Crystal record: SnIn6Te10 (R-3m)

SnIn6Te10 was derived from SnSb6Te10 (R-3m; itself a constructed crystal) by replacing Sb by In.

We optimised the atoms and lattice with plane-wave r2SCAN+D3(BJ) in our DFT code, keeping the symmetry. We then ran SG4 (VASP) on the result. For comparison we relaxed it with rVV10 (our DFT code).

Computing times, on virtual CPUs of a shared AMD EPYC server
Method | k-points | One run
r2SCAN+D3(BJ) (our DFT code) | 7×7×7 | 3.6 min on 2 CPUs
r2SCAN+D3(BJ) (VASP) | 7×7×7 | not given
rVV10 (our DFT code) | 7×7×7 | 2.5 min on 2 CPUs
SG4 (VASP) | 7×7×7 | not given
r2SCAN+D3(BJ)-ATM (our DFT code) | 7×7×7 | 1.9 min on 2 CPUs
HSE06+D3(BJ) (our DFT code) | 4×4×4 | 70 s on 12 CPUs
HSEsol (our DFT code) | 4×4×4 | 67 s on 12 CPUs
One run is the wall time to compute the 17-atom cell from scratch, at fixed geometry with those k-points, plus any analysis of its bands, orbitals and charges, which differs between methods.

SG4 is a GGA for solids, built on the semiclassical atom's expansion to fourth order. The density of states is a broadened average over interpolated bands, and can be 20% or more from the value at the Fermi level itself.

data_SnIn6Te10
_symmetry_space_group_name_H-M 'R-3m'
_symmetry_Int_Tables_number 166
_cell_length_a 4.275
_cell_length_b 4.275
_cell_length_c 100.682
_cell_angle_alpha 90
_cell_angle_beta 90
_cell_angle_gamma 120
loop_
_atom_site_label
_atom_site_fract_x
_atom_site_fract_y
_atom_site_fract_z
Sn1 0 0 0
In1 0 0 0.2348
In2 0 0 0.2948
In3 0 0 0.4707
Te1 0 0 0.053
Te2 0 0 0.1179
Te3 0 0 0.1813
Te4 0 0 0.3518
Te5 0 0 0.4171

Formation energy (eV/atom): r2SCAN+D3(BJ) gives −0.363, rVV10 gives −0.238
Volume per atom (Å³): r2SCAN+D3(BJ) gives 31.25, rVV10 gives 32.52
Density of states within 0.4 eV of E_F (states/eV per atom): r2SCAN+D3(BJ) gives 0.31, rVV10 gives 0.42, SG4 gives 0.39

It has no band gap in r2SCAN+D3(BJ), and the states at the Fermi level are mainly Te p.